Relaxed structures from a DFT study of interstitial Ag near the interface of amorphous HfO2 on amorphous In3GaZn2O8

They can include metastable forms and reference structures, such as a clean host or a free molecule. Learned potentials proposed many of the starting structures, and made any amorphous part.

A periodic cell (AgGa10Hf40In30O160Zn20, net moment 1 μB), relaxed in r2SCAN:
261
Lattice="11 0 0 0 11 0 0 0 26.6804" pbc="T T T"
O 4.368 5.734 0.274
In 1.69 9.3 0.256
O 4.862 0.132 0.52
Ag 7.067 6.995 0.534
Ga 0.795 4.081 0.736
O 3.384 8.217 0.668
O 10.468 5.462 0.894
In 9.616 1.826 0.968
Zn 4.913 1.952 1.099
O 0.309 7.825 1.145
O 7.089 4.921 1.399
O 7.528 9.673 1.448
In 9.764 9.396 1.819
O 0.507 2.66 1.933
O 1.928 5.055 1.944
In 4.67 9.549 1.85
O 0.771 10.245 1.909
In 3.663 6.488 2.051
Zn 7.227 0.435 2.257
In 1.76 1.022 2.361
In 8.86 5.238 2.397
Ga 0.717 6.452 2.395
O 8.833 7.456 2.369
O 9.254 0.389 2.505
O 3.481 2.219 2.462
Zn 5.918 4.05 2.588
O 6.235 2.151 2.673
O 9.079 3.158 2.813
Zn 7.081 8.28 2.758
O 5.209 7.712 2.893
O 3.125 10.457 3.051
O 2.116 7.324 3.25
Zn 2.967 3.857 3.357
O 4.571 5.039 3.474
O 5.836 10.568 3.478
O 10.596 5.747 3.688
Zn 4.435 0.939 3.777
In 1.624 9.207 3.845
Zn 7.72 2.404 4.019
In 10.928 3.485 4.029
O 10.423 9.136 3.981
O 0.673 1.336 4.269
O 7.871 5.612 4.291
In 9.948 0.133 4.574
In 9.307 7.356 4.604
In 5.65 6.537 4.745
O 7.248 8.139 4.74
O 1.844 3.834 4.912
O 7.992 0.676 4.985
O 3.551 1.334 5.418
In 6.611 9.967 5.394
O 7.019 3.082 5.721
O 9.752 3.67 5.712
O 3.799 6.855 5.809
Ga 8.047 4.648 5.895
O 1.879 9.128 5.907
In 1.582 1.405 6.218
In 2.571 5.21 6.317
O 6.271 5.486 6.399
O 4.745 9.675 6.413
O 10.746 0.117 6.541
O 9.828 7.979 6.521
Ga 3.394 8.408 6.694
Ga 4.237 0.412 6.866
Zn 5.461 3.548 6.908
In 7.626 1.429 7.016
Zn 0.269 9.207 6.974
O 7.492 10.342 7.242
O 5.556 1.533 7.437
O 8.744 5.352 7.496
O 0.951 5.595 7.491
O 3.781 4.147 7.567
In 10.518 4.029 7.721
O 2.702 0.395 7.846
Ga 9.097 7.111 7.93
O 0.856 2.366 7.951
O 9.073 2.33 8.136
Zn 6.454 6.014 8.207
O 2.991 8.088 8.504
In 10.356 0.604 8.581
O 6.338 4.026 8.815
O 7.508 7.603 8.76
O 0.523 9.749 8.878
Zn 1.366 6.708 9.032
In 7.028 9.711 9.142
O 10.349 7.05 9.28
Zn 5.401 1.303 9.444
Zn 2.1 2.08 9.405
In 2.628 9.974 9.467
In 4.345 4.44 9.61
O 4.899 10.385 9.62
O 7.27 1.142 9.725
In 8.012 3.346 9.798
O 10.026 4.268 9.834
O 5.333 6.377 9.795
O 9.08 10.042 9.752
O 3.988 2.438 9.926
O 2.667 5.653 10.2
Ga 10.507 8.799 10.285
O 10.447 1.245 10.53
In 3.742 7.386 10.648
O 2.282 0.538 10.75
Ga 9.772 5.939 10.801
O 1.25 7.896 10.756
In 6.981 7.082 11.073
O 1.646 3.031 11.199
O 7.979 5.275 11.182
O 6.571 9.101 11.164
In 8.564 0.57 11.268
O 9.135 7.684 11.355
In 10.607 3.073 11.642
O 3.448 9.164 11.608
Ga 5.08 10.137 11.595
O 8.487 2.696 11.798
Zn 0.754 0.395 11.872
In 3.55 1.96 11.968
O 4.045 4.101 12.086
In 2.037 4.873 12.086
O 10.82 9.7 12.085
O 5.411 0.905 12.238
O 10.858 5.277 12.187
O 5.236 6.836 12.474
In 1.37 8.354 12.797
Zn 8.088 4.254 12.921
O 8.048 10.68 13.033
In 9.13 8.804 13.132
O 10.792 1.513 13.164
Ga 4.978 5.17 13.217
O 2.261 6.497 13.443
O 2.589 0.994 13.571
O 5.176 9.863 13.658
O 6.403 4.174 13.756
O 1.211 3.912 13.938
O 10.686 7.579 13.941
Zn 5.812 8.04 13.949
O 7.668 7.653 13.993
Hf 6.355 0.423 14.192
O 9.257 4.648 14.403
Hf 0.072 5.66 14.384
Zn 3.37 10.377 14.35
Zn 9.777 0.724 14.697
Hf 1.173 2.052 14.684
O 2.247 8.783 14.713
O 4.329 5.32 14.975
O 5.216 1.958 15.053
O 8.071 0.436 15.384
Hf 3.12 6.968 15.375
O 0.475 10.947 15.372
Zn 8.306 6.717 15.507
O 10.427 2.424 15.682
Hf 5.835 3.922 15.721
O 4.885 7.986 15.661
O 1.527 5.841 15.944
O 5.835 10.773 16.144
O 2.48 2.413 16.2
O 7.505 2.826 16.336
O 10.028 5.993 16.261
O 3.108 10.758 16.297
Hf 9.272 3.903 16.397
O 6.974 5.464 16.355
Hf 1.363 9.747 16.64
Hf 4.348 1.243 16.808
O 7.654 7.965 16.999
Hf 5.821 8.948 17.167
Hf 7.798 0.945 17.299
O 4.695 3.435 17.317
O 2.523 7.839 17.312
O 10.816 8.315 17.361
O 0.124 4.112 17.598
O 9.494 10.697 17.627
Hf 0.638 6.445 17.68
Hf 2.006 3.332 17.884
O 8.624 4.647 18.201
O 5.946 1.291 18.274
O 9.231 2.074 18.256
Hf 7.081 6.027 18.32
Hf 9.041 8.824 18.293
O 5.32 7.391 18.396
O 4.511 9.902 18.512
O 7.239 10.048 18.498
O 1.297 10.67 18.461
O 3.367 1.911 18.645
O 2.2 5.171 18.727
O 0.895 2.133 19.1
Hf 10.488 0.56 19.207
Hf 3.595 8.149 19.298
Hf 5.245 3.009 19.395
Hf 10.047 3.665 19.413
O 5.995 4.833 19.357
O 8.365 7.192 19.449
O 10.682 5.859 19.5
O 1.468 7.701 19.708
Hf 2.515 0.672 20.043
O 10.008 9.487 19.972
Hf 5.929 10.716 20.019
O 6.836 2.412 20.457
Hf 1.541 5.758 20.615
O 3.634 6.608 20.625
O 4.527 1.047 20.684
O 9.827 1.93 20.693
O 8.721 4.498 20.722
O 2.739 9.695 20.68
O 5.14 9.06 20.902
O 0.654 0.175 20.982
O 0.49 3.982 21.026
O 4.291 3.684 21.101
Hf 9.315 6.341 21.1
Hf 0.714 9.073 21.139
O 7.362 10.676 21.386
O 2.31 1.917 21.682
Hf 7.51 3.431 21.948
O 0.121 6.963 21.868
O 8.031 7.601 22.046
Hf 0.326 2.122 22.057
Hf 4.444 5.488 22.139
O 6.452 5.166 22.37
O 2.308 5.601 22.494
Hf 3.927 9.134 22.535
Hf 4.154 2.152 22.614
Hf 8.219 9.504 22.639
O 1.973 8.562 22.759
O 10.228 9.385 22.767
O 4.211 0.041 23.061
O 8.918 5.371 23.069
O 6.21 2.32 23.213
O 8.938 2.564 23.224
O 4.81 7.34 23.235
O 4.096 4.077 23.594
O 0.594 0.651 23.699
Hf 1.404 6.859 23.732
O 0.463 3.211 23.796
Hf 7.319 6.553 23.755
O 7.318 8.602 24.266
O 8.63 10.871 24.263
O 3.224 1.863 24.516
Hf 9.762 4.146 24.485
Hf 7.538 1.666 24.632
O 3.731 9.18 24.747
Hf 10.539 10.225 24.661
O 0.021 5.849 24.823
O 6.152 0.166 24.93
O 5.86 5.848 25.015
O 2.827 6.29 25.012
Hf 4.11 0.104 25.2
O 0.617 8.444 25.19
Hf 1.183 1.837 25.277
O 8.029 3.499 25.375
Hf 3.783 4.316 25.545
O 8.52 6.308 25.461
Hf 4.494 7.399 25.51
Hf 7.352 9.889 26.035
O 2.289 0.203 26.231
O 10.771 0.556 26.178
O 10.577 3.133 26.194
Hf 10.203 7.083 26.199
O 9.341 9.063 26.225
O 5.202 3.112 26.297
O 2.127 3.498 26.264
Zn 6.651 4.463 26.265
O 5.819 8.634 26.497
O 7.908 0.977 26.64

A periodic cell (AgGa10Hf40In30O160Zn20, charge +1), relaxed in r2SCAN:
261
Lattice="11 0 0 0 11 0 0 0 26.6804" pbc="T T T"
In 1.619 9.327 0.214
O 4.336 5.731 0.279
O 4.879 0.158 0.544
Ag 7.077 7.006 0.505
O 3.309 8.232 0.65
Ga 0.747 4.1 0.734
In 9.576 1.822 0.944
O 10.435 5.479 0.894
Zn 4.901 1.98 1.122
O 0.25 7.848 1.131
O 7.068 4.942 1.4
O 7.506 9.678 1.444
In 9.697 9.406 1.784
In 4.631 9.542 1.817
O 0.479 2.667 1.926
O 1.89 5.07 1.941
O 0.703 10.26 1.891
In 3.613 6.506 2.041
Zn 7.166 0.455 2.207
In 1.746 1.029 2.255
In 8.834 5.239 2.402
Ga 0.667 6.463 2.378
O 8.785 7.457 2.369
O 9.201 0.409 2.488
O 3.461 2.221 2.473
Zn 5.891 4.08 2.579
O 6.239 2.191 2.657
Zn 7.031 8.28 2.733
O 9.065 3.165 2.818
O 5.163 7.722 2.89
O 3.076 10.464 2.992
O 2.059 7.349 3.228
Zn 2.944 3.871 3.329
O 4.546 5.056 3.466
O 5.787 10.593 3.459
O 10.556 5.765 3.682
Zn 4.342 0.897 3.791
In 1.542 9.24 3.761
Zn 7.691 2.423 4.02
In 10.922 3.476 4.019
O 10.346 9.156 3.955
O 0.665 1.314 4.245
O 7.84 5.616 4.301
In 9.906 0.161 4.53
In 9.259 7.367 4.586
In 5.62 6.55 4.74
O 7.207 8.157 4.719
O 1.821 3.895 4.864
O 7.954 0.69 4.981
O 3.502 1.306 5.446
In 6.572 9.989 5.362
O 7.001 3.099 5.735
O 9.737 3.653 5.691
O 3.739 6.884 5.725
O 1.823 9.254 5.813
Ga 8.035 4.655 5.905
In 1.538 1.244 6.217
In 2.551 5.228 6.293
O 6.258 5.535 6.411
O 4.711 9.683 6.364
O 10.665 0.09 6.509
O 9.812 7.935 6.508
Ga 3.314 8.45 6.589
Ga 4.214 0.399 6.898
Zn 5.454 3.567 6.922
Zn 0.237 9.185 6.947
In 7.601 1.426 7.022
O 7.443 10.336 7.219
O 5.529 1.542 7.424
O 8.757 5.31 7.503
O 0.951 5.564 7.502
O 3.78 4.201 7.555
In 10.538 3.992 7.696
O 2.689 0.325 7.889
O 0.849 2.298 7.925
Ga 9.111 7.06 7.934
O 9.07 2.327 8.114
Zn 6.354 6.055 8.227
O 2.868 8.08 8.337
In 10.329 0.592 8.564
O 6.308 4.067 8.82
O 7.513 7.568 8.76
O 0.471 9.752 8.835
Zn 1.441 6.744 9.004
In 7 9.671 9.114
O 10.38 7.041 9.278
Zn 5.387 1.291 9.437
Zn 2.124 1.962 9.361
In 2.608 9.815 9.52
In 4.301 4.458 9.608
O 4.931 10.367 9.61
O 7.262 1.195 9.685
O 9.039 10.036 9.731
In 8.001 3.369 9.769
O 10.037 4.251 9.816
O 3.976 2.437 9.904
O 5.275 6.415 9.867
O 2.637 5.667 10.247
Ga 10.491 8.807 10.256
O 10.43 1.21 10.519
O 2.299 0.465 10.741
O 1.304 8.032 10.711
Ga 9.795 5.923 10.783
In 7.008 7.074 11.043
In 3.757 7.223 11.094
In 8.518 0.567 11.233
O 1.655 2.974 11.202
O 8.001 5.265 11.171
O 6.62 9.098 11.176
O 9.158 7.671 11.345
In 10.604 3.043 11.59
O 3.508 9.165 11.639
Ga 5.124 10.127 11.584
Zn 0.754 0.394 11.846
O 8.49 2.688 11.768
In 3.56 1.922 11.944
O 4.065 4.09 12.079
In 2.034 4.807 12.113
O 10.8 9.71 12.085
O 5.433 0.889 12.234
O 10.873 5.258 12.18
O 5.385 6.794 12.563
In 1.363 8.382 12.79
Zn 8.071 4.22 12.899
O 8.058 10.701 13.022
In 9.138 8.812 13.112
O 10.836 1.528 13.157
Ga 4.999 5.117 13.248
O 2.587 6.611 13.204
O 2.635 1.002 13.595
O 5.215 9.855 13.687
O 6.413 4.112 13.784
O 10.726 7.534 13.882
O 1.247 3.952 13.965
Zn 5.875 8.053 14.034
O 7.728 7.696 14.059
Hf 6.385 0.409 14.209
O 9.221 4.61 14.4
Hf 10.994 5.618 14.367
Zn 3.403 10.375 14.371
Zn 9.809 0.735 14.671
Hf 1.204 2.055 14.686
O 2.249 8.789 14.703
O 4.343 5.301 14.994
O 5.228 1.937 15.076
Hf 3.175 6.992 15.325
O 8.121 0.393 15.383
O 0.533 10.985 15.382
Zn 8.298 6.724 15.559
O 10.446 2.431 15.669
O 4.907 8.004 15.721
Hf 5.849 3.899 15.75
O 1.512 5.941 15.824
O 2.5 2.377 16.223
O 5.882 10.76 16.186
O 7.517 2.791 16.337
O 10.013 5.962 16.252
Hf 9.267 3.876 16.408
O 6.995 5.434 16.378
O 3.177 10.691 16.353
Hf 1.369 9.748 16.65
Hf 4.38 1.222 16.819
O 7.665 7.946 17.049
Hf 7.854 0.91 17.293
O 2.547 7.819 17.298
O 10.849 8.279 17.319
Hf 5.867 8.963 17.272
O 4.692 3.435 17.353
O 0.172 4.12 17.572
Hf 0.64 6.392 17.632
O 9.58 10.678 17.629
Hf 2.042 3.296 17.91
O 8.661 4.631 18.209
O 5.988 1.297 18.274
O 9.251 2.052 18.275
Hf 7.101 6.003 18.349
Hf 9.101 8.809 18.3
O 5.328 7.315 18.395
O 7.309 10.069 18.506
O 1.397 10.614 18.494
O 3.402 1.862 18.669
O 2.226 5.189 18.693
O 4.646 9.803 18.748
O 0.9 2.1 19.057
Hf 3.527 8.072 19.174
Hf 10.532 0.522 19.255
Hf 5.236 2.98 19.408
Hf 10.095 3.652 19.412
O 6.104 4.748 19.424
O 10.698 5.854 19.495
O 8.374 7.178 19.462
O 1.479 7.706 19.728
O 10.143 9.412 19.915
Hf 2.635 0.565 20.068
Hf 6.254 10.987 20.147
O 6.828 2.238 20.477
Hf 1.554 5.757 20.598
O 3.703 6.644 20.597
O 4.581 1.058 20.742
O 9.918 1.933 20.706
O 8.757 4.461 20.738
O 2.977 9.593 20.736
O 0.76 0.113 20.993
O 0.557 3.979 20.995
O 4.306 3.704 21.099
Hf 9.318 6.338 21.12
O 7.991 10.868 21.071
Hf 0.734 9.036 21.195
O 2.344 1.919 21.627
O 5.848 9.586 21.657
Hf 7.485 3.418 21.916
O 0.133 6.955 21.873
Hf 0.397 2.114 22.048
O 8.015 7.604 22.043
Hf 4.45 5.52 22.137
O 6.454 5.156 22.378
O 2.327 5.628 22.471
Hf 7.961 9.556 22.521
Hf 4.119 2.198 22.642
Hf 4.033 9.217 22.612
O 10.09 9.366 22.719
O 2 8.578 22.802
O 4.037 0.139 23.139
O 8.922 5.404 23.062
O 6.173 2.31 23.19
O 8.846 2.611 23.232
O 4.808 7.342 23.239
O 4.088 4.111 23.597
O 0.573 0.64 23.688
Hf 1.406 6.872 23.722
O 0.405 3.208 23.784
Hf 7.302 6.574 23.753
O 8.507 10.881 24.191
O 7.217 8.586 24.302
Hf 9.71 4.172 24.485
Hf 7.482 1.688 24.64
O 3.171 1.957 24.575
Hf 10.421 10.212 24.555
O 0.018 5.855 24.825
O 3.765 9.226 24.765
O 6.078 0.189 24.925
O 5.848 5.865 25.029
O 2.819 6.301 25.011
Hf 4.054 0.179 25.248
O 0.567 8.473 25.164
Hf 1.107 1.847 25.282
O 8.002 3.504 25.411
Hf 3.732 4.303 25.545
O 8.509 6.281 25.452
Hf 4.481 7.399 25.514
Hf 7.28 9.884 26.014
O 10.709 0.538 26.131
O 10.532 3.133 26.195
Hf 10.179 7.098 26.172
O 9.276 9.066 26.187
O 5.172 3.114 26.297
O 2.062 3.521 26.268
Zn 6.61 4.479 26.269
O 2.267 0.286 26.353
O 7.863 0.968 26.635
O 5.76 8.636 26.581

A periodic cell (AgGa10Hf40In30O160Zn20, charge +1), relaxed in r2SCAN:
261
Lattice="11 0 0 0 11 0 0 0 26.6804" pbc="T T T"
In 1.683 9.322 0.242
O 4.372 5.763 0.283
O 4.937 0.142 0.541
Ag 7.045 7 0.528
Ga 0.794 4.096 0.731
O 3.369 8.238 0.687
O 10.467 5.47 0.897
In 9.618 1.834 0.965
Zn 4.926 1.969 1.102
O 0.303 7.836 1.147
O 7.098 4.935 1.397
O 7.526 9.671 1.46
In 9.751 9.403 1.81
In 4.676 9.554 1.847
O 0.523 2.672 1.934
O 1.928 5.068 1.944
O 0.76 10.241 1.92
In 3.652 6.508 2.055
Zn 7.209 0.455 2.213
In 1.785 1.019 2.257
In 8.866 5.24 2.397
Ga 0.712 6.462 2.394
O 8.832 7.459 2.377
O 9.246 0.399 2.499
O 3.492 2.223 2.461
Zn 5.92 4.07 2.578
O 6.255 2.179 2.667
O 9.092 3.161 2.812
Zn 7.077 8.273 2.753
O 5.204 7.722 2.906
O 3.121 10.467 3.027
Zn 2.971 3.863 3.337
O 2.104 7.336 3.258
O 4.574 5.051 3.469
O 5.831 10.593 3.478
O 10.594 5.753 3.686
Zn 4.405 0.928 3.783
In 1.607 9.229 3.813
Zn 7.726 2.404 4.016
In 10.947 3.476 4.017
O 10.406 9.15 3.977
O 0.696 1.322 4.245
O 7.872 5.616 4.287
In 9.952 0.154 4.551
In 9.302 7.36 4.594
In 5.646 6.545 4.747
O 7.243 8.147 4.736
O 1.852 3.86 4.886
O 7.999 0.679 4.984
O 3.548 1.333 5.43
In 6.608 9.98 5.378
O 7.026 3.081 5.718
O 9.76 3.655 5.691
O 3.79 6.865 5.791
Ga 8.053 4.644 5.885
O 1.869 9.158 5.872
In 1.578 1.355 6.208
In 2.575 5.213 6.311
O 6.275 5.493 6.39
O 4.74 9.679 6.383
O 10.731 0.113 6.522
O 9.831 7.966 6.505
Ga 3.377 8.423 6.669
Ga 4.237 0.407 6.879
Zn 5.468 3.548 6.909
In 7.626 1.427 7.021
Zn 0.263 9.204 6.956
O 7.479 10.339 7.226
O 5.557 1.534 7.427
O 8.76 5.344 7.473
O 0.954 5.59 7.48
O 3.791 4.162 7.557
In 10.527 4.02 7.707
O 2.695 0.364 7.84
O 0.865 2.354 7.924
Ga 9.104 7.1 7.92
O 9.084 2.329 8.118
Zn 6.444 6.017 8.202
O 2.975 8.087 8.467
In 10.356 0.602 8.573
O 7.513 7.596 8.738
O 6.341 4.031 8.803
O 0.509 9.748 8.854
Zn 1.376 6.717 9.02
In 7.023 9.698 9.128
O 10.357 7.05 9.268
Zn 5.405 1.304 9.447
Zn 2.094 2.069 9.396
In 2.617 9.947 9.476
In 4.343 4.441 9.61
O 4.912 10.385 9.596
O 7.279 1.16 9.701
O 9.071 10.046 9.732
In 8.016 3.351 9.787
O 10.027 4.266 9.817
O 5.331 6.38 9.79
O 3.983 2.436 9.906
O 2.663 5.659 10.194
Ga 10.498 8.803 10.272
O 10.445 1.246 10.519
O 2.274 0.532 10.734
In 3.748 7.369 10.684
O 1.263 7.929 10.736
Ga 9.772 5.938 10.787
In 6.98 7.077 11.078
O 6.573 9.095 11.15
O 1.644 3.03 11.183
O 7.98 5.273 11.168
In 8.56 0.575 11.256
O 9.135 7.685 11.337
In 10.607 3.073 11.638
O 3.459 9.173 11.582
Ga 5.089 10.14 11.582
O 8.486 2.698 11.784
Zn 0.753 0.398 11.871
In 3.545 1.958 11.955
O 4.046 4.104 12.065
In 2.033 4.867 12.082
O 10.808 9.704 12.069
O 5.41 0.909 12.215
O 10.857 5.277 12.172
O 5.226 6.838 12.466
In 1.352 8.355 12.791
Zn 8.082 4.25 12.914
O 8.036 10.681 13.016
In 9.118 8.806 13.118
O 10.786 1.515 13.158
Ga 4.969 5.168 13.212
O 2.269 6.507 13.419
O 2.582 0.996 13.556
O 5.172 9.87 13.647
O 6.397 4.177 13.747
O 1.205 3.914 13.925
O 10.673 7.577 13.925
Zn 5.805 8.046 13.948
O 7.657 7.642 13.967
Hf 6.351 0.43 14.188
Zn 3.365 10.382 14.346
O 9.252 4.644 14.393
Hf 0.059 5.658 14.376
Zn 9.774 0.731 14.698
Hf 1.17 2.053 14.681
O 2.239 8.788 14.7
O 5.207 1.962 15.045
O 4.32 5.324 14.966
O 8.066 0.437 15.375
Hf 3.112 6.975 15.367
O 0.474 10.956 15.369
Zn 8.293 6.725 15.5
O 10.425 2.433 15.678
Hf 5.829 3.926 15.716
O 4.877 7.993 15.656
O 1.515 5.851 15.929
O 5.831 10.781 16.142
O 2.474 2.419 16.197
O 7.498 2.827 16.329
O 10.016 5.997 16.251
O 3.103 10.762 16.293
Hf 9.263 3.908 16.395
O 6.968 5.467 16.351
Hf 1.358 9.754 16.642
Hf 4.341 1.25 16.805
O 7.645 7.972 16.992
Hf 5.811 8.955 17.166
Hf 7.789 0.948 17.293
O 4.695 3.438 17.313
O 2.513 7.845 17.306
O 10.807 8.319 17.357
O 0.113 4.121 17.597
O 9.485 10.703 17.625
Hf 0.627 6.449 17.671
Hf 1.994 3.338 17.882
O 8.614 4.653 18.201
O 5.938 1.296 18.276
O 9.221 2.08 18.255
Hf 7.071 6.033 18.317
Hf 9.032 8.83 18.289
O 5.311 7.398 18.394
O 4.502 9.908 18.515
O 7.229 10.052 18.497
O 1.289 10.677 18.462
O 3.359 1.921 18.645
O 2.189 5.177 18.725
O 0.886 2.141 19.102
Hf 10.477 0.568 19.207
Hf 3.588 8.155 19.3
Hf 5.236 3.016 19.394
Hf 10.036 3.673 19.413
O 5.987 4.839 19.359
O 8.352 7.2 19.449
O 10.674 5.869 19.5
O 1.464 7.711 19.711
Hf 2.505 0.682 20.042
O 10.001 9.494 19.97
Hf 5.919 10.723 20.017
O 6.824 2.419 20.463
Hf 1.532 5.766 20.611
O 3.626 6.61 20.627
O 4.516 1.052 20.691
O 9.818 1.94 20.695
O 8.714 4.511 20.728
O 2.728 9.706 20.686
O 5.124 9.07 20.91
O 0.643 0.186 20.986
O 0.482 3.989 21.031
O 4.288 3.692 21.11
Hf 9.305 6.355 21.096
Hf 0.703 9.082 21.137
O 7.35 10.684 21.387
O 2.303 1.924 21.687
Hf 7.496 3.445 21.947
O 0.111 6.974 21.871
Hf 0.32 2.134 22.053
Hf 4.431 5.495 22.142
O 8.02 7.612 22.055
O 6.44 5.185 22.376
O 2.297 5.611 22.498
Hf 3.909 9.158 22.537
Hf 4.144 2.156 22.617
Hf 8.199 9.515 22.643
O 1.956 8.579 22.767
O 10.209 9.398 22.771
O 4.214 0.052 23.084
O 8.907 5.381 23.079
O 6.201 2.338 23.226
O 8.923 2.578 23.23
O 4.773 7.368 23.256
O 4.079 4.083 23.603
O 0.604 0.65 23.718
Hf 1.395 6.87 23.727
O 0.451 3.214 23.804
Hf 7.313 6.563 23.759
O 7.3 8.613 24.279
O 8.615 10.885 24.273
O 3.206 1.857 24.526
Hf 9.754 4.156 24.485
Hf 7.529 1.684 24.634
Hf 10.522 10.235 24.655
O 0.012 5.864 24.826
O 3.683 9.214 24.789
O 6.142 0.183 24.936
O 5.842 5.86 25.013
O 2.812 6.307 25.028
Hf 4.113 0.126 25.228
O 0.608 8.467 25.2
Hf 1.183 1.851 25.283
O 8.034 3.502 25.398
Hf 3.78 4.345 25.549
O 8.509 6.317 25.474
Hf 4.475 7.421 25.506
Hf 7.336 9.901 26.042
O 10.792 0.548 26.193
O 10.575 3.135 26.203
Hf 10.197 7.093 26.202
O 9.327 9.073 26.238
O 5.195 3.134 26.307
O 2.125 3.52 26.262
Zn 6.648 4.48 26.258
O 2.333 0.287 26.379
O 5.801 8.647 26.516
O 7.905 0.982 26.66
